Relaxed structures from a DFT study of Fe on Ga's site at the threading mixed (a+c) dislocation in GaN (P63mc)

They can include metastable forms and reference structures, such as a clean host or a free molecule. Learned potentials proposed many of the starting structures, and made any amorphous part.

The defect in the dipole's cell (FeGa335N336, charge +1, net moment 4 μB), relaxed in r2SCAN:
672
Lattice="19.2073 -19.3712 2.4399 18.9034 19.3712 -3.2153 0 0 10.3674" pbc="T T T"
N 16.951 12.002 -1.871
N 21.713 9.215 -1.772
N 20.168 11.987 -1.76
N 23.338 11.994 -1.792
N 15.469 14.86 -1.821
N 18.723 14.774 -1.666
Ga 13.678 10.165 -1.556
N 21.919 14.763 -1.64
Ga 28.06 7.437 -1.481
N 17.443 17.581 -1.456
Ga 26.457 10.157 -1.362
N 20.624 17.537 -1.44
Ga 16.893 10.122 -1.279
Ga 15.336 12.955 -1.325
Ga 24.918 7.427 -1.186
Ga 23.301 10.159 -1.175
Ga 24.94 12.913 -1.184
Ga 26.633 4.727 -1.099
Ga 18.548 7.352 -1.14
Ga 21.76 7.39 -1.079
Ga 20.115 10.135 -1.149
Ga 18.573 12.902 -1.133
Ga 21.775 12.907 -1.091
Ga 17.152 15.705 -1.01
Ga 20.338 4.614 -0.908
Ga 23.518 4.65 -0.927
Ga 20.359 15.673 -0.945
Ga 28.574 2.086 -0.789
Ga 35.325 0.976 -0.652
Ga 32.171 1.3 -0.679
Ga 25.451 1.913 -0.683
Ga 19.082 18.453 -0.723
Ga 19.14 1.823 -0.62
Ga 22.298 1.866 -0.625
Ga 30.313 -0.523 -0.533
N 32.505 4.742 -0.35
Ga 21.057 -0.928 -0.292
Ga 24.217 -0.891 -0.318
Ga 27.357 -0.812 -0.339
N 7.077 4.64 -0.285
Ga 12.849 0.538 -0.129
Ga 34.156 3.79 -0.134
N 10.352 4.575 -0.116
N 8.861 7.397 -0.067
Ga 26.211 -3.637 0.021
Ga 9.88 0.841 0.027
Ga 3.564 0.918 0.042
Ga 6.729 0.911 0.033
N 31.315 -4.384 0.116
N 10.524 10.209 0.095
Ga 29.485 -3.567 0.234
N 12.119 7.326 0.216
Ga 16.792 -3.8 0.318
Ga 5.442 3.694 0.257
Ga 8.652 3.663 0.327
N 13.716 4.409 0.4
N 29.725 4.686 0.384
Ga 7.21 6.468 0.449
N 13.723 10.182 0.417
N 28.018 7.427 0.458
Ga 11.926 3.575 0.554
Ga 10.428 6.412 0.636
N 15.331 7.285 0.589
N 26.421 10.165 0.583
N 15.373 12.976 0.643
Ga 31.275 -6.292 0.721
N 12.202 -4.773 0.727
N 16.917 10.127 0.687
Ga 15.398 -6.587 0.835
Fe 31.246 3.778 0.792
N 26.635 4.684 0.844
N 18.569 7.332 0.824
N 24.909 7.41 0.761
N 20.118 10.135 0.809
N 23.285 10.163 0.776
N 18.573 12.919 0.827
N 24.899 12.938 0.765
N 10.643 -7.442 0.889
N 17.133 4.504 0.929
Ga 29.648 6.567 0.919
N 21.768 7.374 0.875
Ga 12.082 9.205 0.862
N 21.752 12.927 0.862
N 33.469 -1.621 0.98
N 23.54 4.621 1.025
Ga 13.674 6.288 1.014
N 17.131 15.732 0.95
N 20.323 15.704 1.012
Ga 13.847 -9.268 1.078
N 20.37 4.581 1.053
Ga 28.033 9.254 1.072
Ga 13.697 12.054 1.067
N 7.553 -7.395 1.241
Ga 13.845 -4.062 1.187
Ga 33.112 -3.527 1.226
N 28.614 1.988 1.166
Ga 15.278 9.174 1.186
N 19.039 18.494 1.23
Ga 12.276 -6.583 1.338
N 9.224 -4.669 1.267
N 35.314 1.045 1.313
N 32.107 1.573 1.255
N 19.17 1.779 1.339
N 22.332 1.834 1.332
N 25.488 1.875 1.277
Ga 26.515 6.531 1.343
Ga 16.934 11.984 1.345
N 30.303 -0.553 1.406
N 16.013 1.633 1.353
Ga 16.954 6.4 1.404
Ga 18.511 9.201 1.403
Ga 24.884 9.248 1.351
Ga 23.341 11.991 1.441
Ga 15.451 14.803 1.389
Ga 10.697 -9.24 1.512
N 6.158 -4.611 1.493
Ga 28.201 3.808 1.468
Ga 23.376 6.481 1.53
Ga 21.719 9.226 1.458
Ga 20.158 11.978 1.466
N 11.199 -1.987 1.561
N 24.248 -0.925 1.637
N 27.378 -0.858 1.614
Ga 15.611 3.506 1.59
Ga 20.192 6.452 1.552
Ga 18.703 14.746 1.555
Ga 21.902 14.746 1.588
N 8.055 -1.852 1.679
N 14.762 -1.369 1.703
N 17.905 -1.06 1.724
N 21.085 -0.966 1.665
Ga 35.143 -0.845 1.73
Ga 18.814 3.652 1.747
Ga 25.145 3.735 1.7
Ga 9.164 -6.505 1.783
Ga 10.829 -3.824 1.849
N 4.892 -1.834 1.753
N 12.832 0.568 1.801
Ga 22.002 3.699 1.776
N 34.138 3.894 1.809
Ga 17.43 17.535 1.77
Ga 20.601 17.512 1.787
N 23.035 -3.713 1.945
Ga 32.108 -0.589 1.865
N 19.876 -3.752 2.021
N 26.243 -3.677 1.983
N 3.585 0.942 1.998
N 6.753 0.938 1.988
N 9.895 0.881 1.979
Ga 27.115 1.017 2.003
Ga 30.25 1.34 1.999
N 23.065 -14.726 2.117
Ga 7.765 -3.71 2.132
Ga 17.67 0.827 2.105
Ga 20.803 0.909 2.082
Ga 23.958 0.948 2.054
Ga 33.824 2.042 2.109
N 19.892 -14.721 2.184
N 24.827 -11.97 2.247
N 21.624 -6.488 2.188
N 24.818 -6.461 2.169
Ga 4.629 -3.693 2.249
N 29.505 -3.562 2.178
Ga 14.653 0.575 2.248
N 5.466 3.719 2.215
N 21.628 -11.981 2.266
N 23.269 -9.226 2.258
N 26.488 -9.198 2.316
N 28.058 -6.401 2.32
N 16.771 -3.885 2.255
N 8.684 3.698 2.289
N 16.77 -14.655 2.375
N 18.471 -11.968 2.429
N 20.093 -9.247 2.358
N 18.473 -6.541 2.373
Ga 19.556 -1.886 2.44
Ga 22.716 -1.843 2.385
Ga 25.877 -1.8 2.379
Ga 29.034 -1.689 2.351
Ga 12.876 -1.399 2.403
Ga 9.703 -1.004 2.382
Ga 6.518 -0.932 2.446
N 7.233 6.488 2.409
Ga 19.602 -18.452 2.512
Ga 16.391 -2.038 2.533
Ga 3.345 -0.925 2.481
N 11.96 3.596 2.513
N 31.014 3.933 2.529
N 16.933 -9.261 2.621
N 10.464 6.431 2.602
Ga 21.472 -15.685 2.716
N 31.342 -6.29 2.699
Ga 21.492 -4.624 2.689
Ga 24.668 -4.588 2.666
Ga 11.562 1.699 2.711
Ga 2.038 1.847 2.724
Ga 5.209 1.849 2.704
Ga 8.383 1.817 2.72
Ga 18.331 -15.675 2.826
Ga 23.222 -12.909 2.847
N 15.319 -11.949 2.757
Ga 23.238 -7.373 2.842
N 15.339 -6.563 2.774
Ga 27.924 -4.504 2.791
Ga 32.704 4.764 2.84
N 12.118 9.199 2.835
Ga 20.062 -12.918 2.936
Ga 21.697 -10.154 2.935
Ga 24.875 -10.127 2.908
Ga 20.089 -7.41 2.95
Ga 26.442 -7.33 2.897
Ga 18.389 -4.685 2.858
Ga 7.099 4.613 2.936
N 29.547 6.558 2.851
Ga 28.085 -10.114 3.032
N 13.784 -9.245 3.018
N 13.727 -3.784 3.005
N 13.736 6.299 2.993
N 27.972 9.244 3.014
N 13.718 12.068 3.04
Ga 18.553 -10.161 3.117
Ga 29.679 -7.274 3.135
Ga 10.359 4.531 3.097
Ga 8.851 7.379 3.149
Ga 16.936 -12.881 3.174
N 12.202 -11.905 3.219
Ga 16.968 -7.442 3.236
N 33.113 -3.516 3.183
N 15.308 9.173 3.158
N 12.213 -6.532 3.277
Ga 15.318 -4.723 3.33
N 26.456 6.488 3.287
N 24.854 9.231 3.298
Ga 10.49 10.193 3.307
N 16.953 11.998 3.312
Ga 31.372 -4.433 3.356
N 28.101 3.75 3.39
N 16.98 6.38 3.37
Ga 12.08 7.298 3.426
N 18.525 9.197 3.364
N 21.712 9.215 3.411
N 20.169 11.986 3.424
N 23.337 11.994 3.392
N 15.474 14.848 3.361
Ga 15.41 -10.15 3.45
N 10.64 -9.216 3.452
N 15.542 3.52 3.526
N 20.182 6.427 3.51
N 23.342 6.448 3.481
N 18.725 14.77 3.518
N 21.92 14.762 3.543
Ga 13.813 -12.837 3.597
N 25.075 3.682 3.647
Ga 13.757 4.418 3.638
Ga 29.645 4.812 3.601
Ga 13.678 10.164 3.628
Ga 13.84 -7.445 3.674
N 9.105 -6.469 3.725
N 35.105 -0.809 3.679
N 18.771 3.621 3.706
N 21.951 3.656 3.73
Ga 28.038 7.466 3.709
N 20.626 17.536 3.744
N 17.448 17.573 3.728
N 10.734 -3.742 3.784
N 32.087 -0.54 3.782
Ga 15.296 7.29 3.799
Ga 26.45 10.167 3.822
Ga 12.27 -10.111 3.883
N 30.281 1.383 3.936
Ga 16.893 10.12 3.905
Ga 15.338 12.949 3.859
Ga 12.349 -4.728 3.972
N 20.753 0.86 4.036
N 23.906 0.896 4.009
N 27.084 0.978 3.96
Ga 18.547 7.352 4.044
Ga 24.911 7.428 3.998
Ga 20.115 10.134 4.035
Ga 23.299 10.16 4.009
Ga 24.938 12.916 4
Ga 10.709 -7.419 4.133
N 7.699 -3.663 4.077
N 17.623 0.788 4.055
N 33.829 2.1 4.051
Ga 17.084 4.556 4.142
Ga 26.608 4.722 4.096
Ga 21.757 7.39 4.105
Ga 18.573 12.9 4.05
Ga 21.774 12.907 4.092
N 4.579 -3.657 4.201
Ga 33.464 -1.721 4.197
N 14.617 0.547 4.181
Ga 17.154 15.699 4.173
Ga 20.359 15.672 4.239
N 22.668 -1.892 4.34
N 25.834 -1.848 4.334
N 28.976 -1.747 4.299
N 12.823 -1.328 4.339
N 9.644 -0.953 4.341
Ga 20.335 4.614 4.276
Ga 23.508 4.65 4.259
N 19.506 -1.939 4.395
N 3.294 -0.884 4.435
N 6.46 -0.886 4.401
Ga 28.578 2.098 4.415
N 19.612 -18.417 4.469
Ga 7.581 -7.394 4.479
Ga 9.253 -4.693 4.51
N 16.39 -2.114 4.483
Ga 35.332 0.978 4.534
Ga 25.45 1.913 4.505
Ga 19.083 18.451 4.459
N 21.445 -4.663 4.641
N 24.644 -4.62 4.625
Ga 32.196 1.278 4.552
Ga 15.987 1.71 4.575
Ga 19.14 1.823 4.564
Ga 22.297 1.866 4.56
N 21.489 -15.661 4.669
Ga 6.153 -4.626 4.728
Ga 30.311 -0.503 4.682
N 11.499 1.782 4.669
N 1.991 1.887 4.677
N 5.164 1.889 4.659
N 8.343 1.865 4.677
N 18.335 -15.639 4.775
N 23.232 -12.892 4.802
N 23.22 -7.387 4.796
N 18.315 -4.739 4.803
N 27.922 -4.546 4.761
Ga 11.148 -2.072 4.794
Ga 27.356 -0.812 4.848
N 32.556 4.776 4.779
N 20.055 -12.901 4.885
N 21.684 -10.151 4.886
N 24.881 -10.123 4.865
N 20.047 -7.428 4.897
N 26.449 -7.343 4.86
Ga 8.024 -1.885 4.906
Ga 14.734 -1.285 4.94
Ga 17.883 -0.997 4.945
Ga 21.058 -0.928 4.892
Ga 24.217 -0.892 4.866
N 7.078 4.64 4.898
N 28.11 -10.112 4.998
Ga 4.866 -1.856 4.981
Ga 34.172 3.791 5.044
N 16.912 -12.851 5.116
N 18.52 -10.158 5.062
N 29.717 -7.287 5.108
Ga 12.849 0.538 5.055
N 10.352 4.575 5.068
N 8.862 7.397 5.117
Ga 18.08 -17.5 5.23
N 16.903 -7.465 5.178
Ga 23.01 -3.68 5.172
Ga 26.213 -3.637 5.206
Ga 9.88 0.84 5.211
Ga 3.565 0.917 5.226
Ga 6.73 0.91 5.217
Ga 23.105 -14.753 5.346
N 15.202 -4.81 5.268
N 31.318 -4.391 5.3
Ga 19.863 -3.711 5.253
N 10.524 10.21 5.278
Ga 19.954 -14.755 5.418
N 15.363 -10.145 5.391
Ga 21.625 -6.462 5.42
Ga 24.801 -6.434 5.396
Ga 29.493 -3.568 5.424
Ga 5.443 3.694 5.44
N 12.119 7.326 5.4
N 13.77 -12.794 5.538
Ga 21.663 -11.991 5.498
Ga 24.839 -11.979 5.473
Ga 23.277 -9.216 5.488
Ga 26.475 -9.194 5.538
Ga 28.022 -6.383 5.538
Ga 16.793 -3.798 5.501
Ga 8.653 3.663 5.51
N 29.567 4.804 5.513
Ga 16.868 -14.694 5.618
Ga 20.124 -9.236 5.594
N 13.766 -7.475 5.614
Ga 18.499 -6.507 5.613
N 13.716 4.409 5.584
Ga 7.211 6.468 5.633
N 13.723 10.183 5.601
Ga 18.533 -11.981 5.668
Ga 11.926 3.575 5.738
N 27.996 7.465 5.651
N 12.203 -10.127 5.822
Ga 10.428 6.413 5.82
N 15.33 7.285 5.773
N 26.412 10.179 5.767
N 15.373 12.975 5.827
Ga 16.992 -9.257 5.861
Ga 31.276 -6.295 5.906
N 12.203 -4.769 5.911
Ga 31.212 4.071 5.909
N 24.898 7.417 5.944
N 16.917 10.126 5.871
N 24.896 12.943 5.949
Ga 15.417 -11.948 5.995
Ga 15.4 -6.582 6.018
N 26.608 4.689 6.037
N 18.568 7.332 6.008
Ga 12.082 9.205 6.046
N 20.117 10.136 5.992
N 23.281 10.166 5.959
N 18.572 12.919 6.01
N 21.75 12.928 6.046
N 10.642 -7.434 6.073
N 17.132 4.505 6.113
Ga 29.621 6.613 6.122
N 21.764 7.375 6.059
N 17.131 15.73 6.134
N 33.471 -1.651 6.157
N 20.367 4.581 6.237
N 23.53 4.622 6.211
Ga 13.673 6.288 6.198
N 20.322 15.704 6.196
Ga 13.848 -9.259 6.262
Ga 28.023 9.278 6.263
Ga 13.696 12.055 6.251
N 7.551 -7.389 6.423
Ga 13.846 -4.057 6.37
Ga 33.121 -3.536 6.412
N 28.635 2.027 6.362
Ga 15.277 9.175 6.369
N 19.038 18.494 6.413
Ga 12.278 -11.909 6.468
Ga 12.276 -6.579 6.521
N 9.223 -4.666 6.45
N 35.347 1.032 6.492
N 32.223 1.346 6.484
N 16.013 1.634 6.537
N 19.17 1.779 6.523
N 22.334 1.834 6.517
N 25.492 1.877 6.461
Ga 26.504 6.539 6.525
Ga 24.88 9.252 6.535
Ga 16.933 11.984 6.529
N 30.29 -0.53 6.603
Ga 16.953 6.4 6.588
Ga 18.51 9.201 6.587
Ga 21.717 9.227 6.642
Ga 20.157 11.978 6.65
Ga 23.34 11.993 6.625
Ga 15.451 14.803 6.573
Ga 10.692 -9.23 6.694
N 6.158 -4.609 6.676
N 11.199 -1.985 6.745
Ga 28.209 3.857 6.65
Ga 20.19 6.452 6.736
Ga 23.372 6.482 6.715
Ga 18.703 14.746 6.739
N 21.084 -0.966 6.849
N 24.246 -0.925 6.821
N 27.373 -0.852 6.797
Ga 15.61 3.507 6.773
Ga 21.902 14.747 6.772
N 8.055 -1.851 6.863
N 4.893 -1.833 6.937
N 14.762 -1.369 6.887
N 17.905 -1.06 6.908
Ga 35.14 -0.854 6.905
Ga 18.812 3.652 6.931
Ga 25.136 3.735 6.884
Ga 9.162 -6.501 6.966
Ga 10.829 -3.822 7.033
Ga 32.111 -0.58 7.043
N 12.832 0.569 6.985
Ga 21.998 3.699 6.961
N 34.146 3.87 6.976
Ga 17.428 17.536 6.95
Ga 20.6 17.513 6.97
N 23.036 -3.713 7.129
N 18.037 -17.455 7.182
N 19.877 -3.751 7.205
N 26.243 -3.674 7.167
N 3.589 0.942 7.181
N 6.754 0.939 7.172
N 9.895 0.882 7.163
Ga 23.963 0.948 7.237
Ga 27.141 1.029 7.175
Ga 30.339 1.457 7.193
N 23.067 -14.726 7.3
Ga 7.764 -3.708 7.315
Ga 17.67 0.827 7.289
Ga 20.804 0.909 7.266
Ga 33.847 2.018 7.285
N 19.897 -14.721 7.367
N 21.63 -11.98 7.449
N 24.828 -11.969 7.431
N 23.271 -9.225 7.442
N 21.625 -6.488 7.371
N 24.819 -6.46 7.353
N 16.772 -3.884 7.438
Ga 4.629 -3.692 7.433
N 29.509 -3.559 7.365
Ga 14.654 0.575 7.432
N 5.468 3.719 7.398
N 20.095 -9.246 7.541
N 26.488 -9.198 7.5
N 28.058 -6.399 7.503
Ga 29.039 -1.673 7.526
N 8.684 3.699 7.473
N 16.783 -14.65 7.558
N 18.476 -11.966 7.612
N 18.475 -6.539 7.556
Ga 19.555 -1.886 7.624
Ga 22.716 -1.842 7.569
Ga 25.877 -1.795 7.563
Ga 12.876 -1.398 7.587
Ga 9.703 -1.003 7.566
Ga 6.518 -0.931 7.629
N 7.233 6.488 7.593
Ga 19.603 -18.451 7.696
Ga 16.391 -2.037 7.716
Ga 3.345 -0.925 7.664
N 11.96 3.596 7.696
N 31.112 3.728 7.717
N 16.939 -9.256 7.804
Ga 24.669 -4.586 7.849
N 10.465 6.431 7.786
Ga 21.475 -15.685 7.9
N 15.336 -11.936 7.939
N 31.342 -6.289 7.883
Ga 21.493 -4.624 7.873
Ga 11.562 1.7 7.895
Ga 2.043 1.846 7.907
Ga 5.21 1.85 7.888
Ga 8.383 1.817 7.904
Ga 18.338 -15.675 8.012
Ga 23.224 -12.909 8.031
Ga 23.239 -7.372 8.025
N 15.341 -6.561 7.957
Ga 18.39 -4.684 8.042
Ga 27.925 -4.5 7.974
N 12.118 9.2 8.019
Ga 20.065 -12.918 8.12
Ga 21.699 -10.154 8.119
Ga 24.875 -10.127 8.091
Ga 20.091 -7.409 8.134
Ga 26.442 -7.329 8.08
Ga 7.099 4.613 8.12
Ga 32.703 4.681 8.068
N 29.571 6.504 8.064
Ga 28.085 -10.114 8.216
N 13.789 -9.24 8.202
N 13.728 -3.782 8.189
N 13.736 6.299 8.176
N 27.979 9.228 8.204
N 13.717 12.071 8.224
Ga 18.556 -10.16 8.301
Ga 29.678 -7.273 8.318
Ga 10.359 4.532 8.28
Ga 8.851 7.379 8.333
N 15.308 9.174 8.341
Ga 16.945 -12.879 8.36
N 12.207 -11.896 8.408
Ga 16.97 -7.438 8.42
N 33.115 -3.52 8.371
N 12.214 -6.529 8.461
Ga 15.319 -4.721 8.514
Ga 31.367 -4.427 8.536
N 26.458 6.49 8.466
N 18.525 9.198 8.548
N 24.855 9.23 8.482
Ga 10.49 10.194 8.49
Ga 15.417 -10.14 8.636
N 10.639 -9.209 8.636
N 28.159 3.783 8.607
N 16.981 6.38 8.554
Ga 12.08 7.299 8.609
N 15.542 3.52 8.709
N 20.184 6.428 8.694
N 23.345 6.449 8.666
Ga 13.837 -12.802 8.783
N 25.092 3.686 8.833
Ga 13.758 4.419 8.822
Ga 29.81 4.708 8.754
Ga 13.842 -7.441 8.858
N 9.105 -6.465 8.91
N 35.102 -0.813 8.858
N 18.773 3.622 8.89
N 21.957 3.657 8.915
N 10.734 -3.741 8.968
N 32.083 -0.552 8.983
Ga 15.296 7.291 8.983
Ga 12.271 -10.1 9.065
N 27.077 0.978 9.134
N 30.259 1.342 9.127
Ga 12.35 -4.726 9.156
N 17.622 0.787 9.239
N 20.753 0.86 9.219
N 23.905 0.897 9.192
N 33.833 2.096 9.234
Ga 10.71 -7.413 9.317
N 7.699 -3.661 9.261
Ga 17.085 4.556 9.326
N 4.578 -3.654 9.385
Ga 33.463 -1.722 9.375
N 14.617 0.547 9.365
N 22.667 -1.892 9.524
N 25.833 -1.847 9.518
N 28.968 -1.761 9.485
N 12.823 -1.327 9.523
N 9.644 -0.953 9.525
N 19.506 -1.94 9.579
N 3.293 -0.883 9.619
N 6.46 -0.885 9.585
N 19.623 -18.42 9.652
Ga 7.577 -7.386 9.665
Ga 9.253 -4.69 9.694
N 16.389 -2.115 9.667
N 21.444 -4.664 9.825
N 24.643 -4.62 9.809
Ga 15.987 1.71 9.759
N 5.163 1.889 9.843
N 21.492 -15.662 9.853
Ga 6.151 -4.623 9.912
N 27.918 -4.55 9.944
N 11.499 1.783 9.853
N 1.99 1.887 9.861
N 8.342 1.865 9.861
N 18.342 -15.643 9.961
N 23.232 -12.892 9.985
N 24.881 -10.123 10.049
N 23.219 -7.387 9.98
N 26.448 -7.344 10.044
N 18.313 -4.742 9.987
Ga 11.147 -2.071 9.978
N 20.055 -12.902 10.069
N 21.683 -10.151 10.07
N 20.045 -7.43 10.081
Ga 8.024 -1.883 10.09
Ga 14.733 -1.286 10.124
Ga 17.883 -0.998 10.129
N 18.518 -10.162 10.246
N 28.11 -10.112 10.182
Ga 4.865 -1.855 10.165
N 16.912 -12.861 10.3
N 29.717 -7.285 10.292
Ga 18.091 -17.506 10.413
N 16.9 -7.472 10.363
Ga 19.861 -3.712 10.437
Ga 23.009 -3.68 10.356
Ga 23.106 -14.752 10.53
N 15.201 -4.814 10.452
Ga 19.955 -14.756 10.602
N 15.358 -10.163 10.577
Ga 21.624 -6.463 10.604
Ga 24.8 -6.434 10.579
N 13.769 -12.854 10.725
Ga 21.662 -11.991 10.682
Ga 24.839 -11.979 10.657
Ga 23.276 -9.217 10.671
Ga 26.474 -9.194 10.722
Ga 28.021 -6.384 10.722
Ga 16.863 -14.706 10.796
Ga 20.122 -9.238 10.778
N 13.765 -7.482 10.798
Ga 18.496 -6.51 10.797
Ga 18.53 -11.985 10.852
N 12.206 -10.143 11.004
Ga 16.987 -9.266 11.046
Ga 15.407 -11.972 11.182
Ga 12.288 -11.93 11.648
N 18.034 -17.458 12.368
